Relaxed structures from a DFT study of a Si dangling bond (backed by three O) near the interface of SiO2 on Si(110) (model 2)

They can include metastable forms and reference structures, such as a clean host or a free molecule. Learned potentials proposed many of the starting structures, and made any amorphous part.

A reaction's end (H5O73Si153, net moment 1 μB), relaxed in HSE06:
231
Lattice="10.8886 0 0 0 11.5491 0 0.126 0.4346 30.8014" pbc="T T T"
O 0.725 4.471 0.534
O 9.403 5.931 0.485
Si 4.151 6.391 0.461
O 9.536 10.398 0.518
O 5.818 0.277 0.836
O 5.601 7.041 0.793
H 0.565 7.711 0.846
O 7.469 8.911 1.184
Si 1.328 0.115 1.704
Si 2.699 2.073 1.665
Si 8.447 10.107 1.711
Si 8.174 2.273 1.76
Si 6.788 4.107 1.783
Si 8.365 5.874 1.783
Si 6.774 7.567 1.793
Si 1.494 4.088 1.923
Si 2.612 9.71 1.944
Si 6.955 0.325 2.014
Si 1.317 7.799 2.13
Si 2.789 5.988 2.252
Si 4.106 2.092 3.636
Si 0.034 0.177 3.689
Si 9.573 2.125 3.686
Si 4.165 9.787 3.729
Si 5.508 0.192 3.842
Si 0.076 4.012 3.804
Si 5.474 4.032 3.75
Si 9.546 5.882 3.812
Si 5.566 7.88 3.821
Si 9.558 9.795 3.773
Si 10.822 7.832 3.94
Si 4.207 5.978 4.036
Si 1.409 0.179 5.619
Si 2.787 2.091 5.622
Si 8.221 2.098 5.645
Si 1.429 4.008 5.725
Si 6.823 3.986 5.687
Si 8.167 5.913 5.702
Si 6.88 7.889 5.738
Si 2.782 9.8 5.656
Si 8.201 9.831 5.698
Si 6.837 0.194 5.76
Si 2.758 5.948 5.845
Si 1.409 7.876 5.756
Si 0.061 0.179 7.566
Si 4.108 2.09 7.594
Si 9.576 2.094 7.577
Si 0.047 4.014 7.631
Si 5.472 4.005 7.624
Si 9.569 5.936 7.6
Si 0.031 7.876 7.643
Si 5.484 7.877 7.633
Si 4.117 9.8 7.606
Si 9.578 9.813 7.607
Si 5.474 0.178 7.66
Si 4.135 5.944 7.718
Si 1.395 0.175 9.506
Si 2.752 2.099 9.529
Si 8.21 2.095 9.504
Si 6.845 4.011 9.539
Si 8.205 5.937 9.519
Si 6.853 7.872 9.538
Si 2.752 9.798 9.528
Si 8.209 9.802 9.529
Si 6.847 0.174 9.559
Si 1.395 4.021 9.566
Si 2.754 5.944 9.61
Si 1.395 7.87 9.55
Si 10.913 0.177 11.421
Si 9.56 2.106 11.428
Si 9.556 5.939 11.445
Si 5.474 7.868 11.445
Si 10.917 7.864 11.449
Si 4.12 9.795 11.448
Si 5.474 0.176 11.465
Si 4.12 2.099 11.458
Si 5.485 4.02 11.476
Si 10.93 4.019 11.495
Si 4.123 5.936 11.513
Si 9.56 9.793 11.453
Si 8.188 2.122 13.336
Si 1.413 7.843 13.339
Si 1.403 11.72 13.322
Si 6.842 0.195 13.37
Si 2.781 2.079 13.402
Si 1.407 3.998 13.434
Si 6.818 4.036 13.424
Si 2.768 5.921 13.438
Si 8.188 5.956 13.357
Si 6.805 7.875 13.37
Si 2.746 9.792 13.361
Si 8.167 9.801 13.357
Si 9.541 2.098 15.24
Si 10.937 7.876 15.223
Si 9.572 9.777 15.232
Si 10.912 11.721 15.211
Si 9.573 5.921 15.251
Si 5.405 7.888 15.27
Si 4.096 9.862 15.289
Si 5.528 11.697 15.311
Si 4.129 2.081 15.356
Si 5.459 4.014 15.384
Si 10.924 4.001 15.36
Si 4.062 5.938 15.415
Si 8.174 1.983 17.148
Si 8.134 5.83 17.1
Si 6.826 7.781 17.117
Si 1.456 8.083 17.085
Si 1.294 0.344 17.174
Si 8.366 9.586 17.235
Si 6.949 11.557 17.206
Si 2.728 2.185 17.273
Si 2.62 6.035 17.324
Si 2.801 9.986 17.259
Si 6.754 3.909 17.368
Si 1.29 4.074 17.389
O 0.108 0.612 18.311
O 9.501 9.301 18.433
Si 9.815 1.653 18.785
Si 10.886 8.484 18.819
Si 5.48 7.762 19.033
Si 9.386 5.806 19.05
Si 4.305 9.81 19.134
Si 5.591 11.795 19.094
O 10.579 6.935 19.192
Si 3.986 1.956 19.262
Si 10.645 3.787 19.256
Si 5.277 4.02 19.337
Si 3.937 5.984 19.267
O 0.834 9.21 20.019
O 9.189 0.973 20.143
O 6.59 7.579 20.231
O 6.577 0.594 20.377
H 3.507 9.778 20.384
Si 7.94 6.756 20.611
O 7.762 2.988 20.884
O 1.514 11.622 20.885
Si 7.862 1.375 20.973
Si 2.621 1.252 21.16
O 8.917 7.919 21.182
Si 6.68 4.133 21.269
Si 0.967 10.159 21.333
Si 0.675 3.736 21.424
O 1.398 5.18 21.396
Si 2.835 5.907 21.4
O 1.775 2.557 21.59
O 7.437 5.546 21.579
O 10.354 10.107 21.952
O 2.556 7.29 22.162
Si 9.088 9.133 22.225
O 3.799 4.991 22.313
O 7.728 10.008 22.291
O 3.592 0.77 22.371
O 7.935 1.025 22.537
O 2.035 9.708 22.478
O 5.979 3.772 22.698
O 10.59 3.649 22.75
Si 2.799 8.491 23.202
Si 7.363 11.252 23.267
Si 4.907 4.724 23.448
O 4.428 8.551 23.418
O 5.776 11.341 23.523
O 9.289 8.379 23.617
Si 4.401 0.637 23.78
O 5.532 6.142 23.903
H 7.881 2.893 24.236
Si 10.948 3.435 24.323
O 1.674 3.518 24.415
Si 5.338 7.656 24.442
O 8.19 11.116 24.634
H 7.809 3.441 24.731
O 4.249 3.952 24.714
O 2.198 8.294 24.71
O 6.802 8.296 24.657
O 10.53 1.971 24.88
Si 8.395 8.026 24.898
O 3.492 11.375 24.898
O 2.564 5.846 25.17
O 8.638 6.48 25.213
Si 2.774 4.266 25.312
O 10.296 4.515 25.343
Si 2.843 7.287 25.819
O 4.458 7.574 25.832
O 9.025 9.003 26.024
Si 8.688 10.578 26.069
Si 9.672 5.736 26.191
Si 10.273 1.553 26.429
Si 3.375 11.438 26.519
O 9.943 11.508 26.523
O 10.852 6.728 26.647
O 8.971 2.344 26.933
O 2.547 3.878 26.859
O 3.206 1.415 26.992
O 2.062 10.629 27.046
O 6.48 1.454 27.116
O 7.436 10.588 27.063
O 4.79 10.922 27.142
O 6.826 3.92 27.243
H 5.665 6.841 27.25
O 0.667 2.008 27.324
O 6.603 6.646 27.303
O 2.314 7.306 27.346
Si 2.19 2.492 27.614
O 8.863 5.406 27.555
Si 6.238 11.484 27.593
Si 7.547 2.534 27.655
Si 7.279 5.327 27.902
Si 0.776 7.273 27.924
O 0.488 8.823 28.269
Si 1.369 10.164 28.452
O 2.511 2.734 29.187
O 0.401 6.358 29.215
O 0.414 11.198 29.241
O 6.459 11.516 29.18
O 7.897 2.474 29.253
O 2.618 10.012 29.427
O 6.963 5.156 29.488
O 9.776 4.194 29.859
O 4.038 0.815 29.953
O 5.126 3.144 29.986
O 10.243 1.671 30.244
Si 3.702 2.38 30.253
Si 9.096 2.795 30.317
Si 5.377 11.54 30.341
O 4.522 5.515 30.366
Si 10.576 5.491 30.395
O 3.473 7.881 30.35
Si 5.819 4.543 30.467
Si 3.477 9.471 30.648
O 4.997 9.999 30.555
Si 10.825 11.782 30.676

A reaction's end (H5O73Si153, net moment 1 μB), relaxed in HSE06:
231
Lattice="10.8886 0 0 0 11.5491 0 0.126 0.4346 30.8014" pbc="T T T"
O 0.722 4.472 0.53
O 9.397 5.931 0.485
Si 4.146 6.388 0.458
O 9.53 10.4 0.514
O 5.804 0.261 0.838
O 5.596 7.04 0.79
H 0.565 7.71 0.843
O 7.464 8.909 1.181
Si 1.327 0.111 1.7
Si 2.694 2.071 1.658
Si 8.165 2.27 1.75
Si 8.442 10.106 1.708
Si 6.782 4.105 1.781
Si 8.36 5.872 1.782
Si 6.769 7.565 1.791
Si 1.49 4.086 1.919
Si 2.615 9.708 1.939
Si 6.947 0.321 2.01
Si 1.317 7.798 2.128
Si 2.787 5.985 2.251
Si 4.102 2.09 3.632
Si 0.032 0.175 3.685
Si 9.568 2.122 3.678
Si 5.471 4.03 3.75
Si 4.164 9.786 3.728
Si 5.505 0.191 3.842
Si 0.072 4.008 3.8
Si 9.544 5.881 3.81
Si 5.564 7.878 3.82
Si 9.556 9.793 3.77
Si 10.821 7.83 3.937
Si 4.204 5.976 4.035
Si 1.407 0.178 5.617
Si 2.785 2.089 5.62
Si 8.221 2.096 5.642
Si 1.426 4.006 5.722
Si 6.822 3.984 5.685
Si 8.166 5.911 5.702
Si 6.88 7.887 5.737
Si 2.781 9.798 5.654
Si 8.201 9.829 5.696
Si 6.836 0.193 5.759
Si 2.756 5.946 5.843
Si 1.407 7.874 5.755
Si 0.061 0.177 7.566
Si 4.107 2.088 7.592
Si 9.576 2.092 7.575
Si 0.047 4.013 7.63
Si 5.472 4.003 7.623
Si 9.569 5.934 7.599
Si 0.031 7.875 7.643
Si 5.484 7.876 7.632
Si 4.117 9.799 7.605
Si 9.578 9.812 7.606
Si 5.474 0.176 7.659
Si 4.134 5.942 7.717
Si 1.396 0.174 9.506
Si 2.754 2.098 9.53
Si 8.212 2.094 9.504
Si 6.846 4.01 9.54
Si 8.206 5.935 9.519
Si 1.396 7.868 9.549
Si 6.854 7.87 9.537
Si 2.753 9.796 9.528
Si 8.21 9.8 9.529
Si 6.848 0.172 9.559
Si 1.396 4.02 9.565
Si 2.756 5.943 9.61
Si 10.916 0.176 11.423
Si 9.563 2.105 11.429
Si 9.558 5.938 11.445
Si 5.477 7.866 11.446
Si 10.919 7.863 11.45
Si 4.122 9.794 11.448
Si 5.477 0.175 11.465
Si 4.122 2.098 11.459
Si 5.487 4.018 11.478
Si 10.933 4.017 11.495
Si 4.126 5.935 11.514
Si 9.563 9.792 11.453
Si 8.192 2.121 13.339
Si 1.417 7.842 13.339
Si 1.407 11.719 13.324
Si 6.846 0.194 13.37
Si 2.785 2.078 13.405
Si 1.411 3.997 13.434
Si 6.821 4.035 13.428
Si 2.772 5.919 13.44
Si 8.191 5.954 13.359
Si 6.809 7.874 13.371
Si 2.749 9.791 13.363
Si 8.171 9.8 13.358
Si 9.546 2.098 15.245
Si 10.943 7.875 15.223
Si 9.578 9.777 15.233
Si 10.918 11.721 15.215
Si 9.578 5.919 15.252
Si 5.41 7.887 15.272
Si 4.101 9.861 15.29
Si 5.533 11.696 15.311
Si 4.133 2.079 15.361
Si 5.464 4.012 15.391
Si 10.93 4.001 15.361
Si 4.068 5.936 15.417
Si 8.14 5.827 17.102
Si 6.833 7.78 17.117
Si 1.464 8.082 17.085
Si 1.298 0.343 17.181
Si 8.179 1.982 17.154
Si 8.372 9.585 17.235
Si 6.955 11.556 17.205
Si 2.734 2.183 17.28
Si 2.63 6.035 17.328
Si 2.807 9.985 17.261
Si 6.759 3.908 17.379
Si 1.299 4.074 17.389
O 0.11 0.608 18.316
O 9.506 9.298 18.434
Si 9.82 1.651 18.793
Si 10.893 8.483 18.817
Si 9.396 5.803 19.05
Si 5.495 7.763 19.037
Si 4.314 9.809 19.136
Si 5.595 11.795 19.092
O 10.589 6.934 19.19
Si 3.993 1.956 19.272
Si 10.656 3.786 19.255
Si 3.949 5.988 19.272
Si 5.285 4.02 19.355
O 0.841 9.213 20.014
O 9.195 0.979 20.155
O 6.61 7.582 20.232
O 6.583 0.597 20.372
H 3.516 9.776 20.386
Si 7.955 6.753 20.614
O 7.765 2.988 20.906
O 1.523 11.626 20.884
Si 7.863 1.373 20.982
Si 2.633 1.25 21.173
O 8.943 7.904 21.189
Si 6.689 4.136 21.293
Si 0.975 10.163 21.328
Si 0.689 3.738 21.419
O 1.418 5.18 21.397
Si 2.849 5.917 21.404
O 1.786 2.558 21.598
O 7.45 5.549 21.587
O 10.365 10.104 21.953
O 2.561 7.293 22.176
Si 9.103 9.126 22.225
O 3.824 5.005 22.312
O 7.74 9.994 22.271
O 3.591 0.774 22.393
O 7.917 1.012 22.543
O 2.044 9.715 22.471
O 10.596 3.658 22.74
O 6.003 3.795 22.739
Si 2.8 8.503 23.207
Si 7.356 11.225 23.255
O 4.427 8.571 23.425
Si 4.922 4.761 23.462
O 5.767 11.269 23.491
O 9.291 8.385 23.626
Si 4.41 0.568 23.78
O 5.55 6.18 23.899
H 4.79 1.853 24.341
Si 10.951 3.445 24.313
O 1.677 3.537 24.413
H 7.8 3.174 24.489
Si 5.339 7.684 24.452
O 8.178 11.099 24.627
O 4.25 4.027 24.74
O 2.193 8.321 24.713
O 6.801 8.325 24.675
O 10.534 1.978 24.865
Si 8.393 8.038 24.906
O 3.492 11.328 24.892
O 2.524 5.875 25.18
O 8.625 6.489 25.217
Si 2.761 4.3 25.319
O 10.282 4.52 25.327
Si 2.83 7.311 25.824
O 4.447 7.585 25.835
O 9.028 9.01 26.035
Si 8.678 10.582 26.067
Si 9.66 5.736 26.185
Si 10.259 1.566 26.412
Si 3.361 11.429 26.509
O 9.927 11.522 26.515
O 10.842 6.722 26.648
O 3.176 1.416 26.948
O 8.948 2.362 26.889
O 2.535 3.89 26.861
O 2.05 10.624 27.047
O 6.468 1.459 27.105
O 7.423 10.592 27.057
O 4.775 10.934 27.15
O 6.803 3.927 27.239
O 0.646 2.024 27.317
O 6.595 6.654 27.312
H 5.656 6.847 27.262
O 2.3 7.331 27.351
O 8.851 5.399 27.549
Si 2.176 2.494 27.598
Si 7.536 2.543 27.636
Si 6.228 11.491 27.591
Si 7.267 5.328 27.9
Si 0.76 7.279 27.923
O 0.461 8.828 28.267
Si 1.352 10.163 28.451
O 7.904 2.475 29.229
O 2.508 2.722 29.171
O 0.394 6.363 29.215
O 0.402 11.206 29.234
O 6.457 11.529 29.176
O 2.594 10.004 29.433
O 6.958 5.151 29.487
O 4.031 0.81 29.945
O 9.772 4.197 29.854
O 5.121 3.14 29.981
O 10.241 1.676 30.247
Si 3.696 2.375 30.243
Si 9.091 2.797 30.306
O 3.467 7.875 30.346
Si 5.37 11.536 30.334
O 4.517 5.512 30.362
Si 10.571 5.493 30.394
Si 5.813 4.539 30.465
O 4.99 9.992 30.527
Si 3.472 9.465 30.641
Si 10.819 11.784 30.674
